Relaxed structures: P63/mmc La(0001) on Fm-3m Li3Sb(110)

10 cells of La(0001) on 4 of Li3Sb(110), with [1-100] along [001]; the film is strained by +0.5% and −1.6% in the plane and +0.8% along its normal. The learned potential PET-MAD placed the film on the substrate, for up to three pairs of terminations. DFT then relaxed up to 6 Å on each side of the interface, with the rest of the substrate held and the rest of the film rigid, and the same atoms of each slab alone.

The interface (La40Li120Sb40), relaxed in r2SCAN+rVV10:
200
Lattice="0 6.5257 0 -18.4574 0 0 0 0 46.08" pbc="T T F"
Sb -16.145 0.004 7.033
Sb -11.531 0.004 7.033
Sb -6.916 0.004 7.033
Sb -2.302 0.004 7.033
Li -18.451 1.407 6.972
Li -13.837 1.407 6.972
Li -9.223 1.407 6.972
Li -4.608 1.407 6.972
Li -18.451 5.12 6.979
Li -13.837 5.12 6.979
Li -9.222 5.12 6.979
Li -4.608 5.12 6.979
Li -16.143 3.261 7.302
Li -11.529 3.261 7.302
Li -6.914 3.261 7.302
Li -2.3 3.261 7.302
Sb -13.842 3.265 9.206
Sb -9.227 3.265 9.206
Sb -4.613 3.265 9.206
Sb 0.001 3.265 9.206
Li -13.846 0 9.315
Li -9.232 0 9.315
Li -4.617 0 9.315
Li -0.003 0 9.315
Li -16.149 1.572 9.333
Li -11.535 1.572 9.333
Li -6.92 1.572 9.333
Li -2.306 1.572 9.333
Li -16.15 4.956 9.332
Li -11.535 4.956 9.332
Li -6.921 4.956 9.332
Li -2.307 4.956 9.332
Sb -16.15 0 11.598
Sb -11.536 0 11.598
Sb -6.921 0 11.598
Sb -2.307 0 11.598
Li -13.843 1.631 11.598
Li -9.229 1.631 11.598
Li -4.614 1.631 11.598
Li 0 1.631 11.598
Li -16.15 3.263 11.598
Li -11.536 3.263 11.598
Li -6.921 3.263 11.598
Li -2.307 3.263 11.598
Li -13.843 4.894 11.598
Li -9.229 4.894 11.598
Li -4.614 4.894 11.598
Li 0 4.894 11.598
Li -13.843 0 13.905
Li -9.229 0 13.905
Li -4.614 0 13.905
Li 0 0 13.905
Li -16.15 1.631 13.905
Li -11.536 1.631 13.905
Li -6.921 1.631 13.905
Li -2.307 1.631 13.905
Sb -13.843 3.263 13.905
Sb -9.229 3.263 13.905
Sb -4.614 3.263 13.905
Sb 0 3.263 13.905
Li -16.15 4.894 13.905
Li -11.536 4.894 13.905
Li -6.921 4.894 13.905
Li -2.307 4.894 13.905
Sb -16.15 0 16.212
Sb -11.536 0 16.212
Sb -6.921 0 16.212
Sb -2.307 0 16.212
Li -13.843 1.631 16.212
Li -9.229 1.631 16.212
Li -4.614 1.631 16.212
Li 0 1.631 16.212
Li -16.15 3.263 16.212
Li -11.536 3.263 16.212
Li -6.921 3.263 16.212
Li -2.307 3.263 16.212
Li -13.843 4.894 16.212
Li -9.229 4.894 16.212
Li -4.614 4.894 16.212
Li 0 4.894 16.212
Li -13.843 0 18.52
Li -9.229 0 18.52
Li -4.614 0 18.52
Li 0 0 18.52
Li -16.15 1.631 18.52
Li -11.536 1.631 18.52
Li -6.921 1.631 18.52
Li -2.307 1.631 18.52
Sb -13.843 3.263 18.52
Sb -9.229 3.263 18.52
Sb -4.614 3.263 18.52
Sb 0 3.263 18.52
Li -16.15 4.894 18.52
Li -11.536 4.894 18.52
Li -6.921 4.894 18.52
Li -2.307 4.894 18.52
Sb -16.15 0 20.827
Sb -11.536 0 20.827
Sb -6.921 0 20.827
Sb -2.307 0 20.827
Li -13.843 1.631 20.827
Li -9.229 1.631 20.827
Li -4.614 1.631 20.827
Li 0 1.631 20.827
Li -16.15 3.263 20.827
Li -11.536 3.263 20.827
Li -6.921 3.263 20.827
Li -2.307 3.263 20.827
Li -13.843 4.894 20.827
Li -9.229 4.894 20.827
Li -4.614 4.894 20.827
Li 0 4.894 20.827
Li -13.843 0 23.134
Li -9.229 0 23.134
Li -4.614 0 23.134
Li 0 0 23.134
Li -16.15 1.631 23.134
Li -11.536 1.631 23.134
Li -6.921 1.631 23.134
Li -2.307 1.631 23.134
Sb -13.843 3.263 23.134
Sb -9.229 3.263 23.134
Sb -4.614 3.263 23.134
Sb 0 3.263 23.134
Li -16.15 4.894 23.134
Li -11.536 4.894 23.134
Li -6.921 4.894 23.134
Li -2.307 4.894 23.134
Sb -16.144 0.023 25.437
Sb -2.305 0.041 25.42
Li -9.226 1.632 25.424
Li -16.136 3.237 25.364
Li -2.315 3.221 25.357
Li -11.535 3.304 25.363
Li -6.923 3.293 25.363
Sb -11.53 6.483 25.404
Sb -6.923 6.502 25.414
Li -13.829 1.64 25.451
Li -4.621 1.645 25.476
Li -18.453 1.655 25.515
Li -18.454 4.897 25.452
Li -13.839 4.882 25.484
Li -9.226 4.873 25.504
Li -4.611 4.889 25.459
Li -11.565 1.606 27.532
Li -6.808 1.63 27.594
Li -16.042 4.875 27.645
Li -2.35 4.895 27.569
Li -13.834 0.069 27.747
Li -9.195 0.172 27.738
Li -16.235 1.669 27.747
Li -7.006 4.861 27.726
Li -2.244 1.675 27.764
Li -11.465 4.85 27.756
Li -18.435 6.375 27.786
Li -4.601 6.479 27.765
Sb -9.217 3.148 27.876
Sb -13.803 3.228 27.877
Sb -4.613 3.303 27.88
Sb -18.453 3.397 27.918
La -11.171 1.812 30.62
La -14.8 1.629 30.747
La -3.927 1.577 30.734
La -0.127 1.564 30.749
La -7.588 1.697 30.669
La -1.935 4.922 30.731
La -13.147 4.997 30.747
La -9.341 5.017 30.71
La -16.787 4.972 30.793
La -5.63 4.968 30.761
La -16.619 2.962 33.549
La -1.826 2.984 33.519
La -12.905 2.904 33.587
La -9.201 2.903 33.558
La -5.504 2.938 33.582
La -11.045 6.242 33.647
La -14.74 6.245 33.749
La -7.322 6.218 33.687
La -3.603 6.213 33.653
La -18.443 6.259 33.739
La -17.263 1.119 36.711
La -13.572 1.119 36.711
La -9.88 1.119 36.711
La -6.189 1.119 36.711
La -2.497 1.119 36.711
La -15.417 4.381 36.711
La -11.726 4.381 36.711
La -8.034 4.381 36.711
La -4.343 4.381 36.711
La -0.651 4.381 36.711
La -15.426 0.048 39.492
La -11.734 0.048 39.492
La -8.043 0.048 39.492
La -4.351 0.048 39.492
La -0.66 0.048 39.492
La -17.272 3.311 39.492
La -13.58 3.311 39.492
La -9.889 3.311 39.492
La -6.197 3.311 39.492
La -2.506 3.311 39.492

The strained slab of P63/mmc La(0001) alone (La40), relaxed in r2SCAN+rVV10:
40
Lattice="0 6.5257 0 -18.4574 0 0 0 0 22.4" pbc="T T F"
La -16.315 1.205 6.585
La -12.632 1.218 6.618
La -8.958 1.286 6.6
La -5.232 1.286 6.622
La -1.534 1.253 6.609
La -7.087 4.447 6.599
La -18.187 4.516 6.646
La -14.466 4.527 6.602
La -10.739 4.489 6.614
La -3.408 4.468 6.595
La -14.491 0.114 9.443
La -10.769 0.113 9.443
La -7.101 0.104 9.399
La -3.379 0.093 9.422
La -16.292 3.353 9.446
La -12.614 3.391 9.446
La -18.149 0.145 9.456
La -8.916 3.375 9.485
La -5.239 3.407 9.487
La -1.582 3.371 9.473
La -16.303 1.197 12.719
La -12.611 1.197 12.719
La -8.92 1.197 12.719
La -5.228 1.197 12.719
La -1.537 1.197 12.719
La -18.148 4.46 12.719
La -14.457 4.46 12.719
La -10.765 4.46 12.719
La -7.074 4.46 12.719
La -3.382 4.46 12.719
La -18.157 0.127 15.5
La -14.465 0.127 15.5
La -10.774 0.127 15.5
La -7.082 0.127 15.5
La -3.391 0.127 15.5
La -16.311 3.39 15.5
La -12.62 3.39 15.5
La -8.928 3.39 15.5
La -5.237 3.39 15.5
La -1.545 3.39 15.5
